Relaxed point defects in Bi2Ge2S5 (P-3m1)

Each is one defect in a periodic cell, named by the atoms that it adds and removes. Nearby atoms may have rearranged, and its site needn't be the most stable one. Unless it was free, the lattice is the bulk crystal's, which may come from another functional.

One S vacancy (Bi14Ge14S34, charge +2), relaxed in r2SCAN+rVV10:
62
Lattice="7.8499 6.7982 0 -1.9625 10.1973 0 0 0 15.658" pbc="T T T"
S 2.159 10.352 0.047
S 3.856 13.504 0.026
Ge 1.975 5.621 1.34
Ge 2.085 12.523 1.421
Ge 3.735 9.248 1.541
Ge 5.942 12.304 1.479
Ge -0.103 2.141 1.732
Ge 6.001 5.641 1.689
Ge -0.107 9.174 1.743
S -0.092 4.206 2.941
S 1.766 8.196 2.907
S 4.26 4.655 2.95
S 5.971 7.883 3.136
S -0.136 11.276 3.106
S 3.941 11.275 3.08
S 5.932 14.865 3.082
Bi 0.006 0.011 5.032
Bi 2.007 3.404 4.976
Bi 0.007 6.771 5.001
Bi 3.92 6.808 4.976
Bi 1.968 10.19 4.981
Bi 5.901 10.173 4.968
Bi 3.934 13.617 4.994
S 3.908 9.047 6.438
S 2.008 12.501 6.448
S 5.947 12.468 6.45
S 0.156 2.341 6.458
S 1.982 5.654 6.457
S 5.785 5.704 6.466
S 0.045 8.943 6.457
S -0.054 4.536 9.204
S 3.889 4.501 9.206
S 1.983 7.959 9.212
S 5.852 8.067 9.19
S 0.113 11.302 9.185
S 3.914 11.343 9.203
S 5.741 14.654 9.2
Bi 7.843 6.797 10.613
Bi 1.957 3.385 10.654
Bi -0.002 6.822 10.675
Bi 3.922 6.812 10.673
Bi 1.975 10.195 10.673
Bi 5.888 10.227 10.651
Bi 3.88 13.597 10.668
S 6.024 5.726 12.547
S -0.074 9.122 12.519
S -0.035 2.138 12.566
S 1.96 5.733 12.565
S 4.135 8.822 12.73
S 1.631 12.343 12.705
S 5.987 12.802 12.714
Ge 5.984 7.825 13.905
Ge -0.124 11.342 13.949
Ge 5.993 14.863 13.932
Ge 2.13 7.733 14.116
Ge 3.792 4.477 14.229
Ge -0.083 4.689 14.189
Ge 3.918 11.372 14.31
S 2.04 3.502 15.635
S 3.737 6.656 15.606
S 5.831 10.395 15.649
S 0.076 6.621 15.651

One S vacancy (Bi14Ge14S34), loosely relaxed in r2SCAN+rVV10:
62
Lattice="7.8499 6.7982 0 -1.9625 10.1973 0 0 0 15.658" pbc="T T T"
S 1.948 10.034 0.044
S -0.075 6.857 0.086
S 4.052 13.488 0.062
Ge -0.007 9.186 1.447
Ge 0.088 2.396 1.519
Ge 1.941 5.878 1.548
Ge 3.747 9.091 1.518
Ge 5.895 12.74 1.532
Ge 5.793 5.71 1.685
Ge 2.145 12.487 1.671
S 0.148 4.477 3.049
S 4.013 4.479 3.047
S 2.032 7.836 3.007
S 3.809 11.308 3.042
S 5.861 7.707 3.148
S 0.021 11.345 3.067
S 5.822 14.702 3.075
Bi 6.032 10.123 4.893
Bi 0 0.155 4.952
Bi 1.77 3.319 4.995
Bi -0.004 6.811 5.04
Bi 1.969 10.22 5.019
Bi 3.933 13.562 5.001
Bi 3.951 6.749 5.061
S 4.055 9.056 6.41
S 5.954 12.328 6.411
S 1.933 12.41 6.439
S 1.896 5.586 6.477
S 5.949 5.623 6.46
S -0.016 9.042 6.459
S -0.025 4.475 9.216
S 3.894 4.494 9.193
S 1.93 7.919 9.219
S 5.937 7.919 9.158
S -0.024 11.295 9.199
S 3.885 11.273 9.206
S 5.923 14.726 9.2
Bi -1.957 10.188 10.639
Bi 1.978 3.418 10.698
Bi 0.002 6.823 10.689
Bi 3.936 6.796 10.651
Bi 1.958 10.233 10.711
Bi 5.878 10.202 10.661
Bi 3.895 13.594 10.713
S 2.066 5.606 12.57
S 5.817 5.582 12.586
S -0.018 8.971 12.599
S 3.882 8.99 12.631
S 5.819 12.408 12.603
S 2.033 12.495 12.567
S -0.026 2.264 12.652
Ge 3.966 4.717 13.951
Ge 2.017 8.039 14.116
Ge 4.026 11.546 14.085
Ge 6.017 14.881 14.143
Ge -0.047 4.415 14.166
Ge 5.783 8.121 14.179
Ge -0.143 11.472 14.189
S 1.744 3.268 15.638
S 3.907 6.844 15.649
S 5.92 10.139 15.57
S -1.822 10.173 15.604

One S vacancy (Bi14Ge14S34, charge +1, atomic moments summing to 0.6 μB), loosely relaxed in r2SCAN+rVV10:
62
Lattice="7.8499 6.7982 0 -1.9625 10.1973 0 0 0 15.658" pbc="T T T"
S 0.065 0.185 0.041
S 1.798 3.379 0.047
S 5.949 10.156 0.059
Ge 5.864 12.398 1.387
Ge 0.005 2.283 1.462
Ge 5.778 5.715 1.549
Ge 2.015 12.39 1.474
Ge 1.905 5.589 1.674
Ge 3.986 8.988 1.667
Ge -0.094 9.126 1.722
S 0.165 4.645 3.035
S 3.922 4.664 3.01
S 5.745 7.912 3.029
S 0.037 11.176 3.049
S 3.853 11.229 3.015
S 1.963 7.931 3.083
S 5.986 14.792 3.056
Bi 1.984 3.408 5.012
Bi 0.004 6.815 4.972
Bi 3.917 6.778 5.001
Bi -1.941 10.152 5
Bi 1.99 10.186 4.964
Bi 5.892 10.21 4.986
Bi 3.923 13.58 4.951
S 0.029 2.292 6.433
S 5.897 5.605 6.442
S 2.032 12.48 6.449
S 5.862 12.47 6.442
S 1.952 5.619 6.473
S -0.001 9.083 6.468
S 4.029 9.098 6.453
S -0.062 4.497 9.201
S 5.934 7.938 9.206
S 1.957 7.99 9.212
S -0.03 11.382 9.207
S 3.756 4.475 9.262
S 3.988 11.252 9.288
S 5.894 14.902 9.282
Bi 0.029 0.187 10.746
Bi 1.794 3.353 10.717
Bi 3.892 6.78 10.681
Bi -0.04 6.855 10.67
Bi 6.019 10.087 10.727
Bi 1.992 10.203 10.689
Bi 3.905 13.617 10.666
S 5.827 12.576 12.549
S 5.838 5.625 12.594
S 2.04 5.766 12.603
S 0.041 8.927 12.616
S 3.777 8.998 12.586
S 2.053 12.618 12.584
Ge 1.973 7.908 13.892
Ge 4.041 4.621 13.95
Ge 5.967 14.506 14.018
Ge 3.693 11.477 14.066
Ge -0.085 4.394 14.243
Ge 5.962 7.898 14.215
Ge -0.133 11.439 14.297
S -0.167 6.415 15.499
S 1.755 10.537 15.501
S 4.281 6.905 15.551
S 3.924 13.492 15.656

One S vacancy (Bi14Ge14S34, charge +2), relaxed in HSE06:
62
Lattice="7.8499 6.7982 0 -1.9625 10.1973 0 0 0 15.658" pbc="T T T"
S 0.074 6.595 0.016
S 2.171 10.359 0.043
S 3.836 13.5 0.012
Ge 1.969 5.611 1.316
Ge 2.084 12.532 1.402
Ge 5.975 12.297 1.469
Ge 3.715 9.264 1.553
Ge -0.088 2.136 1.725
Ge 6.013 5.648 1.699
Ge -0.091 9.184 1.715
S -0.092 4.187 2.92
S 4.28 4.666 2.94
S 1.762 8.215 2.884
S 5.986 7.873 3.114
S -0.143 11.278 3.069
S 3.953 11.268 3.088
S 5.953 14.875 3.051
Bi 2.008 3.403 4.946
Bi 3.924 6.801 4.947
Bi 5.897 10.187 4.93
Bi 3.932 13.62 4.948
Bi 0.002 6.776 4.971
Bi -1.95 10.206 4.993
Bi 1.978 10.19 4.95
S 0.168 2.356 6.393
S 1.969 5.651 6.388
S 5.766 5.69 6.404
S 0.046 8.922 6.397
S 3.904 9.033 6.382
S 2 12.524 6.385
S 5.963 12.477 6.388
S 0.125 11.313 9.25
S -0.061 4.529 9.262
S 3.895 4.477 9.269
S 1.989 7.967 9.269
S 5.857 8.083 9.256
S 3.921 11.349 9.264
S 5.725 14.644 9.256
Bi 1.961 3.377 10.703
Bi -0.003 6.811 10.717
Bi 3.912 6.813 10.707
Bi 7.839 6.796 10.653
Bi 1.968 10.198 10.708
Bi 5.891 10.224 10.682
Bi 3.883 13.597 10.704
S -0.097 9.133 12.544
S -0.055 2.123 12.595
S 1.958 5.738 12.554
S 6.034 5.726 12.578
S 1.61 12.334 12.715
S 5.985 12.819 12.738
S 4.132 8.798 12.755
Ge 5.972 7.819 13.927
Ge -0.128 11.337 13.943
Ge 5.978 14.865 13.935
Ge 2.148 7.721 14.105
Ge 3.799 4.473 14.248
Ge -0.117 4.702 14.197
Ge 3.92 11.39 14.332
S 2.062 3.506 15.648
S 3.723 6.647 15.607
S 5.829 10.421 15.625

One S vacancy (Bi14Ge14S34, charge +1, atomic moments summing to 0.5 μB), relaxed in HSE06:
62
Lattice="7.8499 6.7982 0 -1.9625 10.1973 0 0 0 15.658" pbc="T T T"
S 2.076 3.5 0.005
S 0.04 6.575 0.039
S 2.143 10.389 0.051
Ge 1.976 5.586 1.321
Ge 2.062 12.545 1.391
Ge 6.033 12.324 1.455
Ge 3.684 9.291 1.582
Ge -0.068 2.145 1.698
Ge 6.013 5.717 1.729
Ge -0.085 9.207 1.72
S -0.08 4.195 2.925
S 1.794 8.226 2.911
S 4.261 4.694 2.964
S 5.958 14.91 3.045
S 5.982 7.878 3.096
S -0.155 11.289 3.053
S 3.91 11.255 3.124
Bi 2.03 3.433 4.935
Bi 3.915 6.819 4.937
Bi 5.899 10.205 4.941
Bi 3.945 13.637 4.924
Bi 0.019 0.02 5.01
Bi -0.008 6.783 4.966
Bi 1.986 10.207 4.953
S 0.156 2.371 6.38
S 1.961 5.662 6.385
S 5.781 5.706 6.397
S 0.02 8.946 6.406
S 3.902 9.062 6.388
S 5.959 12.478 6.394
S 2.043 12.552 6.371
S 5.877 8.075 9.238
S -0.062 4.537 9.252
S 3.854 4.464 9.279
S 1.993 7.956 9.261
S 0.116 11.311 9.253
S 3.929 11.353 9.264
S 5.74 14.641 9.27
Bi 7.84 6.795 10.64
Bi 1.951 3.378 10.727
Bi -0.007 6.811 10.703
Bi 3.91 6.811 10.701
Bi 1.979 10.196 10.721
Bi 5.904 10.238 10.686
Bi 3.864 13.585 10.72
S 1.997 5.76 12.531
S -0.063 2.101 12.603
S 6.05 5.73 12.601
S -0.085 9.138 12.561
S 4.1 8.795 12.734
S 1.633 12.323 12.688
S 5.976 12.824 12.735
Ge 5.977 7.811 13.928
Ge -0.121 11.289 13.918
Ge 5.964 14.878 13.957
Ge 2.206 7.722 14.069
Ge -0.158 4.697 14.195
Ge 3.823 4.482 14.253
Ge 3.913 11.43 14.328
S 3.748 6.63 15.602
S 5.852 10.448 15.608
S 3.828 13.515 15.652

One S vacancy (Bi14Ge14S34), relaxed in HSE06:
62
Lattice="7.8499 6.7982 0 -1.9625 10.1973 0 0 0 15.658" pbc="T T T"
S 1.992 3.302 0.005
S 3.718 6.898 0.074
S 1.925 10.337 0.068
Ge 0.391 1.984 1.209
Ge -0.091 9.605 1.228
Ge 2.038 5.904 1.541
Ge 2.186 12.463 1.472
Ge 3.995 9.062 1.563
Ge 6.072 12.49 1.591
Ge 5.894 5.691 1.774
S -0.087 11.301 2.897
S 4.079 4.668 2.974
S 5.769 7.839 3.044
S -0.137 4.6 3.094
S 1.978 7.87 3.074
S 3.901 11.323 3.051
S 5.763 14.736 3.055
Bi 1.942 3.437 4.946
Bi -0.007 6.788 4.894
Bi 3.903 6.861 4.902
Bi 1.965 10.222 4.935
Bi 5.89 10.268 4.889
Bi 3.934 13.636 4.944
Bi 5.891 16.966 4.972
S 0.034 2.311 6.348
S 1.887 5.597 6.377
S 5.922 5.676 6.405
S -0.005 9.089 6.385
S 3.85 9.11 6.375
S 5.871 12.447 6.388
S 1.882 12.471 6.386
S -0.086 4.434 9.235
S 5.905 14.763 9.23
S 3.822 4.493 9.259
S 5.831 7.929 9.282
S 1.946 7.968 9.313
S 3.804 11.249 9.261
S 0.024 11.293 9.346
Bi -0.024 6.818 10.68
Bi 3.944 6.766 10.749
Bi 5.909 10.153 10.679
Bi 3.879 13.593 10.681
Bi 1.95 3.402 10.766
Bi -1.94 10.144 10.773
Bi 1.98 10.203 10.753
S -0.127 8.898 12.546
S 2.002 12.621 12.523
S -0.18 2.236 12.611
S 5.874 5.538 12.576
S 1.926 5.671 12.669
S 4.007 8.833 12.732
S 5.872 12.592 12.721
Ge 4.131 4.401 13.987
Ge 6.058 14.67 13.965
Ge 2.139 7.801 14.138
Ge 5.948 8.188 14.093
Ge 0.1 4.629 14.196
Ge 4.063 11.437 14.215
Ge -0.013 11.368 14.519
S 5.75 10.236 15.596
S 3.842 13.426 15.591
S 0.006 6.605 15.656

Ge in place of one S atom (Bi14Ge15S34, charge -2), loosely relaxed in r2SCAN+rVV10:
63
Lattice="7.8499 6.7982 0 -1.9625 10.1973 0 0 0 15.658" pbc="T T T"
Ge -0.003 2.09 1.49
Ge 4.083 8.974 1.475
Ge 2.14 12.398 1.516
Ge 1.779 5.713 1.592
Ge 5.816 5.637 1.661
Ge -0.102 9.122 1.673
Ge 5.893 12.491 1.69
S 5.929 7.845 2.948
S 3.996 11.511 2.928
S 5.902 14.681 2.892
S -0.065 4.713 3.025
S 4.144 4.65 3.015
S 1.901 7.889 3.069
S -0.094 11.137 3.082
Bi 3.935 6.764 4.935
Bi 2.03 10.183 4.918
Bi 0.002 6.835 4.989
Bi 3.927 13.634 5.007
Bi 1.851 3.314 5.091
Bi 0.024 0.073 5.201
Bi 5.997 10.124 5.173
S 1.964 5.682 6.407
S 2.011 12.444 6.423
S 5.787 5.652 6.537
S 3.937 9.047 6.46
S 0.194 9.127 6.482
S 5.904 12.48 6.491
Ge 0.058 2.281 6.95
S 5.879 14.792 9.137
S 0.007 4.545 9.161
S 3.876 4.589 9.179
S 2.009 7.981 9.208
S 5.813 7.955 9.2
S 0.042 11.342 9.185
S 3.871 11.267 9.181
Bi 3.909 13.625 10.61
Bi 1.942 3.406 10.691
Bi -0.034 6.808 10.661
Bi 3.915 6.807 10.702
Bi 7.844 6.81 10.676
Bi 1.973 10.182 10.682
Bi 5.88 10.192 10.695
S 0.008 2.309 12.515
S 5.958 5.564 12.517
S 4.011 9.078 12.535
S 5.89 12.615 12.492
S 1.868 5.685 12.578
S -0.152 9.034 12.556
S 2.02 12.553 12.558
Ge 5.867 14.719 13.78
Ge 3.936 4.298 14.126
Ge 0.165 4.518 14.115
Ge 5.761 8.068 14.131
Ge 1.968 7.784 14.248
Ge -0.107 11.343 14.204
Ge 3.773 11.308 14.21
S 1.922 3.394 15.523
S 0.248 6.714 15.595
S 3.912 6.97 15.611
S 5.837 10.022 15.63
S 2.007 10.316 15.608
S 3.699 13.475 15.59
S 0.137 0.182 15.651

Ge in place of one S atom (Bi14Ge15S34), loosely relaxed in r2SCAN+rVV10:
63
Lattice="7.8499 6.7982 0 -1.9625 10.1973 0 0 0 15.658" pbc="T T T"
S 1.826 3.192 0.002
S 5.961 9.936 0.042
Ge -1.959 10.197 -0.002
S 1.719 10.214 0.018
Ge 0.026 2.268 1.301
Ge 5.881 5.661 1.271
Ge 0.011 9.072 1.278
Ge 4.113 9.003 1.647
Ge 1.866 12.395 1.696
Ge 5.867 12.565 1.725
Ge 1.954 5.644 1.849
S 3.967 11.346 3.017
S 3.812 4.529 3.11
S 0.068 4.629 3.095
S 1.994 7.761 3.116
S 5.728 8.009 3.112
S 0.204 11.43 3.117
S 5.871 14.499 3.134
Bi -1.944 10.188 4.919
Bi 1.98 3.384 5.021
Bi 0.025 6.774 5.021
Bi 3.927 6.793 5.01
Bi 1.976 10.205 4.998
Bi 5.871 10.161 5.01
Bi 3.979 13.568 5.017
S -0.049 2.151 6.431
S 6.032 5.657 6.422
S -0.008 9.144 6.435
S 1.989 5.641 6.523
S 3.969 9.072 6.503
S 1.953 12.401 6.495
S 5.871 12.451 6.506
S 3.897 11.35 9.132
S 0.013 4.543 9.153
S 3.93 4.595 9.158
S 1.918 7.924 9.155
S 5.895 7.853 9.22
S -0.142 11.339 9.233
S 5.933 14.843 9.222
Bi 1.907 3.428 10.638
Bi 0.014 6.828 10.648
Bi 1.961 10.203 10.644
Bi 5.868 10.221 10.637
Bi 3.908 13.612 10.635
Bi 3.916 6.786 10.657
Bi 7.83 6.809 10.734
S 0.019 2.496 12.522
S 5.69 5.565 12.54
S 0.161 8.983 12.543
S 3.887 9.232 12.543
S 2.076 12.466 12.548
S 1.913 5.652 12.638
S 5.816 12.369 12.556
Ge 3.937 11.352 13.808
Ge 0.038 4.431 13.931
Ge 4.046 4.59 13.969
Ge 1.783 7.99 14.002
Ge 5.872 14.729 14.35
Ge 5.884 7.926 14.376
Ge 0.011 11.34 14.383
S 4.174 6.786 15.637
S -0.076 7.055 15.619
S 4.059 13.811 15.644

Ge in place of one S atom (Bi14Ge15S34, charge -1, atomic moments summing to 0.6 μB), relaxed in r2SCAN+rVV10:
63
Lattice="7.8499 6.7982 0 -1.9625 10.1973 0 0 0 15.658" pbc="T T T"
S 1.838 3.221 0.006
S 5.923 9.981 0.022
Ge -1.96 10.197 -0.002
S 1.764 10.194 0.007
Ge 0.003 2.244 1.336
Ge 5.904 5.673 1.322
Ge 0.001 9.082 1.328
Ge 4.12 8.982 1.586
Ge 1.846 12.405 1.665
Ge 5.844 12.575 1.68
Ge 1.949 5.653 1.824
S 3.964 11.357 3.016
S 3.808 4.499 3.129
S 0.059 4.625 3.104
S 2.006 7.777 3.122
S 5.765 7.981 3.115
S 0.158 11.424 3.103
S 5.869 14.535 3.12
Bi -1.95 10.185 4.928
Bi 1.976 3.396 5.011
Bi 0.032 6.771 4.999
Bi 3.92 6.782 4.987
Bi 1.972 10.205 4.972
Bi 5.873 10.17 4.984
Bi 3.964 13.569 4.99
S -0.067 2.163 6.438
S 6.024 5.646 6.427
S 0.017 9.143 6.433
S 1.994 5.65 6.519
S 3.966 9.062 6.473
S 1.96 12.408 6.474
S 5.885 12.452 6.485
S 3.894 11.342 9.137
S 0.001 4.541 9.172
S 3.925 4.587 9.181
S 1.921 7.934 9.184
S 5.87 7.852 9.222
S -0.134 11.35 9.226
S 5.954 14.833 9.217
Bi 3.913 13.599 10.644
Bi 1.924 3.426 10.663
Bi 0.014 6.825 10.673
Bi 3.916 6.789 10.683
Bi 7.839 6.812 10.727
Bi 1.969 10.213 10.668
Bi 5.858 10.225 10.659
S 0.021 2.462 12.536
S 0.123 9.013 12.54
S 3.878 9.216 12.537
S 5.824 12.372 12.548
S 2.081 12.497 12.528
S 1.922 5.641 12.638
S 5.733 5.572 12.552
Ge 3.94 11.344 13.832
Ge 0.063 4.423 13.978
Ge 4.06 4.581 13.998
Ge 1.776 8.013 14.06
Ge 5.892 7.913 14.327
Ge -0.014 11.324 14.333
Ge 5.891 14.751 14.317
S 4.124 6.802 15.648
S -0.035 7.013 15.636
S 4.047 13.778 15.642

Ge in place of one S atom (Bi14Ge15S34), loosely relaxed in HSE06:
63
Lattice="7.8499 6.7982 0 -1.9625 10.1973 0 0 0 15.658" pbc="T T T"
S 5.912 9.963 0.014
S 4.171 6.85 0.06
Ge -0.051 2.102 1.52
Ge 4.232 8.924 1.497
Ge 1.741 12.302 1.5
Ge 1.896 5.616 1.625
Ge 5.734 5.702 1.576
Ge -0.001 8.813 1.613
Ge 5.975 12.363 1.793
S 0.122 4.602 3.002
S 4.02 4.703 3.007
S 6.002 7.923 2.963
S 0.04 11.342 3.025
S 6.057 14.538 2.986
S 1.907 7.847 3.06
S 4.294 11.269 3.229
Bi 2.033 10.19 4.828
Bi 4.006 6.742 4.94
Bi 0.095 6.763 4.928
Bi 3.998 13.565 4.889
Bi 2.029 3.324 5.081
Bi -1.863 10.215 5.204
Bi 5.94 10.162 5.353
S 5.928 5.622 6.444
S 2.117 5.681 6.402
S 0.197 9.058 6.394
S 2.098 12.43 6.36
S 3.897 9.103 6.465
S 5.875 12.502 6.483
Ge 0.234 2.237 6.942
S 1.493 1.408 8.746
S -0.035 4.669 9.153
S 3.858 11.332 9.176
S 5.852 14.844 9.215
S 3.895 4.64 9.25
S 5.765 7.896 9.291
S 1.998 7.953 9.275
Bi 1.799 3.44 10.506
Bi 1.949 10.199 10.649
Bi 7.742 6.793 10.67
Bi -0.049 6.858 10.735
Bi 5.768 10.218 10.67
Bi 3.867 13.632 10.673
Bi 3.848 6.788 10.819
S 3.74 9.314 12.321
S -0.037 2.495 12.519
S 6.026 5.604 12.465
S 1.775 5.682 12.573
S 0.06 9.051 12.612
S 5.911 12.518 12.584
S 2.016 12.554 12.604
Ge -0.08 4.472 13.879
Ge 1.682 7.858 14.071
Ge 3.641 11.42 14.134
Ge 5.703 14.587 14.076
Ge 3.939 4.312 14.205
Ge -0.057 11.278 14.192
Ge 5.941 7.917 14.309
S 3.87 13.626 15.509
S 0.028 0.15 15.578
S 0.08 6.922 15.633
S 1.849 10.376 15.584
S 2.133 3.326 15.653

Ge in place of one S atom (Bi14Ge15S34, charge -1, atomic moments summing to 0.7 μB), relaxed in HSE06:
63
Lattice="7.8499 6.7982 0 -1.9625 10.1973 0 0 0 15.658" pbc="T T T"
S 4.122 6.887 0.024
Ge -0.068 2.086 1.498
Ge 1.822 5.544 1.541
Ge 5.715 5.56 1.477
Ge 4.115 8.861 1.547
Ge 0.012 8.805 1.555
Ge 1.919 12.261 1.628
Ge 5.878 12.456 1.676
S 6 14.567 2.906
S 0.015 4.648 2.964
S 4.001 4.607 2.976
S 1.987 7.927 3.028
S 5.908 7.986 2.979
S 3.967 11.445 2.968
S 0.137 11.353 3.055
Bi 3.96 6.734 4.913
Bi 0.036 6.774 4.917
Bi 2.007 10.162 4.884
Bi 3.956 13.592 4.9
Bi 1.948 3.309 5.05
Bi 0.043 0.073 5.206
Bi 5.952 10.113 5.166
S 2.031 5.698 6.37
S 5.886 5.653 6.44
S 0.149 9.075 6.417
S 3.937 9.053 6.429
S 2.053 12.479 6.363
S 5.901 12.5 6.394
Ge 0.091 2.299 6.894
S -0.002 4.601 9.223
S 5.903 7.983 9.245
S 3.91 11.324 9.21
S -0.066 11.436 9.169
S 5.89 14.852 9.226
S 3.884 4.677 9.261
S 1.988 7.987 9.261
Bi 1.9 3.446 10.672
Bi 7.819 6.81 10.7
Bi 1.954 10.223 10.661
Bi 5.831 10.226 10.725
Bi 3.923 13.632 10.688
Bi -0.036 6.815 10.76
Bi 3.866 6.817 10.755
S 5.941 5.576 12.52
S 1.912 5.796 12.549
S 5.835 12.602 12.528
S 0.031 2.418 12.556
S 0.046 9.086 12.628
S 3.878 9.272 12.556
S 2.04 12.535 12.612
Ge 5.643 14.623 14.015
Ge 3.906 4.353 14.142
Ge 1.767 7.857 14.078
Ge 3.686 11.238 14.051
Ge 0.011 4.266 14.154
Ge -0.058 11.188 14.212
Ge 5.906 7.923 14.255
S 0.036 0.108 15.617
S 1.919 3.432 15.579
S 0.123 6.892 15.647
S 6.017 9.977 15.611
S 1.894 10.326 15.579
S 3.826 13.771 15.561

Ge in place of one S atom (Bi14Ge15S34, charge -2), relaxed in HSE06:
63
Lattice="7.8499 6.7982 0 -1.9625 10.1973 0 0 0 15.658" pbc="T T T"
S 0.107 0.242 0
Ge 3.952 9.078 1.391
Ge -0.012 1.995 1.613
Ge 5.876 5.633 1.65
Ge 1.773 5.787 1.622
Ge -0.093 9.091 1.642
Ge 2.183 12.483 1.57
Ge 5.901 12.5 1.667
S 5.894 14.675 2.849
S 4.002 11.564 2.927
S 4.171 4.615 2.966
S -0.084 4.746 3.047
S 6.021 7.736 2.963
S 1.818 7.874 3.038
S -0.134 11.084 3.083
Bi 3.94 6.745 4.925
Bi 2.036 10.179 4.936
Bi 1.822 3.302 5.034
Bi -0.023 6.827 4.97
Bi 3.918 13.637 4.976
Bi 6.01 10.112 5.114
Bi 0.035 0.053 5.165
S 1.955 5.662 6.329
S 2.004 12.451 6.347
S 3.95 9.026 6.397
S 5.879 12.429 6.421
S 5.743 5.652 6.493
S 0.236 9.135 6.453
Ge 0.055 2.282 6.892
S -0.036 4.496 9.206
S 3.872 4.591 9.241
S 0.087 11.328 9.216
S 3.873 11.25 9.25
S 5.877 14.771 9.165
S 2.02 7.981 9.267
S 5.808 7.97 9.251
Bi 1.947 3.414 10.731
Bi -0.04 6.789 10.672
Bi 3.935 6.827 10.725
Bi -1.934 10.194 10.678
Bi 1.966 10.183 10.708
Bi 5.866 10.197 10.722
Bi 3.905 13.651 10.656
S 6.015 5.595 12.474
S -0.154 8.999 12.517
S 5.905 12.626 12.516
S 0.04 2.254 12.569
S 1.856 5.634 12.559
S 4.007 9.042 12.568
S 2.001 12.582 12.56
Ge 5.884 14.743 13.769
Ge 3.892 4.268 14.142
Ge 0.215 4.641 14.101
Ge 5.731 8.072 14.179
Ge -0.205 11.48 14.158
Ge 2.03 7.932 14.308
Ge 3.848 11.256 14.252
S 1.968 3.406 15.454
S 0.258 6.731 15.593
S 3.874 7.019 15.642
S 5.735 10.048 15.627
S 3.697 13.402 15.593
S 2.106 10.175 15.653

Bi in place of one Ge atom (Bi15Ge13S35, charge +1), loosely relaxed in r2SCAN+rVV10:
63
Lattice="7.8499 6.7982 0 -1.9625 10.1973 0 0 0 15.658" pbc="T T T"
S 3.929 13.598 0.012
Bi -0.001 2.26 1.502
Ge 5.86 5.603 1.542
Ge 1.971 5.699 1.532
Ge 0.02 9.009 1.526
Ge 3.859 9.067 1.519
Ge 2.024 12.449 1.534
Ge 5.851 12.502 1.527
S 3.956 4.532 3.033
S 1.972 7.928 3.037
S 3.931 11.338 3.024
S 5.9 14.72 3.027
S 0.022 4.592 3.077
S 5.856 7.89 3.091
S 0.062 11.297 3.081
Bi 1.985 3.4 4.977
Bi 0.011 6.809 4.995
Bi 3.923 6.771 4.994
Bi -1.949 10.181 4.976
Bi 1.994 10.181 4.994
Bi 5.896 10.197 4.979
Bi 3.939 13.594 4.95
S 0.029 2.262 6.447
S 1.973 5.655 6.471
S 5.914 5.658 6.455
S 0.037 9.073 6.468
S 3.972 9.051 6.466
S 1.998 12.456 6.453
S 5.915 12.464 6.453
S -0.027 4.54 9.221
S 3.901 4.544 9.207
S 1.939 7.948 9.208
S 5.869 7.948 9.217
S -0.028 11.344 9.219
S 3.898 11.339 9.21
S 5.866 14.745 9.209
Bi 1.946 3.41 10.697
Bi -0.015 6.807 10.684
Bi 3.913 6.806 10.678
Bi 7.844 6.81 10.698
Bi 1.948 10.21 10.686
Bi 5.877 10.205 10.697
Bi 3.912 13.606 10.677
S 0 2.281 12.612
S 1.959 5.676 12.623
S 5.862 5.675 12.62
S -0.02 9.08 12.622
S 3.917 9.081 12.622
S 1.964 12.473 12.614
S 5.881 12.491 12.616
Ge 0.017 4.558 14.073
Ge 3.949 4.573 14.079
Ge 1.965 7.925 14.127
Ge 5.828 7.929 14.081
Ge -0.004 11.308 14.064
Ge 3.878 11.334 14.085
Ge 5.9 14.689 14.078
S 1.991 3.441 15.626
S 3.917 6.811 15.636
S -1.941 10.159 15.618
S 5.844 10.219 15.623
S 0.012 6.809 15.65
S 1.981 10.192 15.654

Bi in place of one Ge atom (Bi15Ge13S35, charge +1), relaxed in HSE06:
63
Lattice="7.8499 6.7982 0 -1.9625 10.1973 0 0 0 15.658" pbc="T T T"
S 3.93 13.596 0.013
Bi 0.001 2.256 1.486
Ge 5.859 5.59 1.533
Ge 1.971 5.698 1.518
Ge 0.017 9 1.509
Ge 3.854 9.068 1.5
Ge 2.033 12.446 1.522
Ge 5.841 12.507 1.514
S 3.967 4.535 3.006
S 1.978 7.927 3.006
S 3.936 11.346 2.998
S 5.901 14.719 3
S 0.03 4.6 3.059
S 5.858 7.885 3.074
S 0.078 11.298 3.064
Bi 1.984 3.393 4.938
Bi -1.951 10.185 4.939
Bi 5.902 10.192 4.941
Bi 3.938 13.589 4.922
Bi 0.013 6.81 4.963
Bi 3.926 6.773 4.959
Bi 1.993 10.181 4.96
S 0.027 2.264 6.381
S 1.973 5.653 6.41
S 5.907 5.657 6.391
S 0.034 9.077 6.411
S 3.972 9.054 6.408
S 1.994 12.455 6.391
S 5.911 12.462 6.389
S -0.019 4.544 9.281
S 3.908 4.547 9.271
S 1.944 7.948 9.269
S 5.869 7.954 9.276
S -0.025 11.341 9.28
S 3.9 11.34 9.277
S 5.87 14.745 9.274
Bi 1.947 3.411 10.733
Bi -0.016 6.811 10.717
Bi 3.912 6.809 10.71
Bi 7.841 6.813 10.732
Bi 1.948 10.209 10.721
Bi 5.878 10.206 10.733
Bi 3.91 13.607 10.718
S -0.004 2.281 12.642
S 1.955 5.67 12.648
S 5.856 5.674 12.648
S -0.031 9.082 12.649
S 3.917 9.081 12.648
S 1.957 12.473 12.64
S 5.879 12.491 12.642
Ge 0.022 4.556 14.087
Ge 3.945 4.585 14.085
Ge 1.964 7.922 14.146
Ge 5.82 7.93 14.098
Ge -0.012 11.304 14.077
Ge 3.867 11.327 14.091
Ge 5.906 14.683 14.089
S 1.987 3.444 15.62
S 3.91 6.812 15.638
S -1.934 10.159 15.611
S 5.838 10.219 15.614
S 0.015 6.82 15.651
S 1.991 10.187 15.655
